Relaxed crystal structures

Sc2S3 (R-3m), relaxed in r2SCAN+D4:
{"group": "R-3m", "cell": {"a": 3.716, "c": 26.844}, "sites": [["Sc", "6c", 0, 0, 0.3965], ["S", "3a", 0, 0, 0], ["S", "6c", 0, 0, 0.2248]]}

ScHfAsS2 (R-3m), relaxed in r2SCAN+D4:
{"group": "R-3m", "cell": {"a": 3.747, "c": 54.672}, "sites": [["Hf", "6c", 0, 0, 0.053], ["Sc", "6c", 0, 0, 0.4497], ["As", "6c", 0, 0, 0.7493], ["S", "6c", 0, 0, 0.3617], ["S", "6c", 0, 0, 0.1382]]}

Y2S3 (R-3m), relaxed in r2SCAN+D4:
{"group": "R-3m", "cell": {"a": 4.008, "c": 27.602}, "sites": [["Y", "6c", 0, 0, 0.3981], ["S", "3a", 0, 0, 0], ["S", "6c", 0, 0, 0.2244]]}

Y4As2S3 (P2/m), relaxed in r2SCAN+D4:
{"group": "P2/m", "cell": {"a": 7.033, "b": 4.066, "c": 15.884, "beta": 89.98}, "sites": [["As", "1a", 0, 0, 0], ["As", "1e", 0.5, 0.5, 0], ["Y", "2m", 0.3326, 0, 0.1072], ["Y", "2n", 0.8345, 0.5, 0.107], ["S", "2m", 0.6664, 0, 0.2058], ["As", "2n", 0.1662, 0.5, 0.2083], ["Y", "2m", 0.0022, 0, 0.3251], ["Y", "2n", 0.4946, 0.5, 0.3264], ["S", "2m", 0.3348, 0, 0.4018], ["S", "2n", 0.829, 0.5, 0.3979]]}
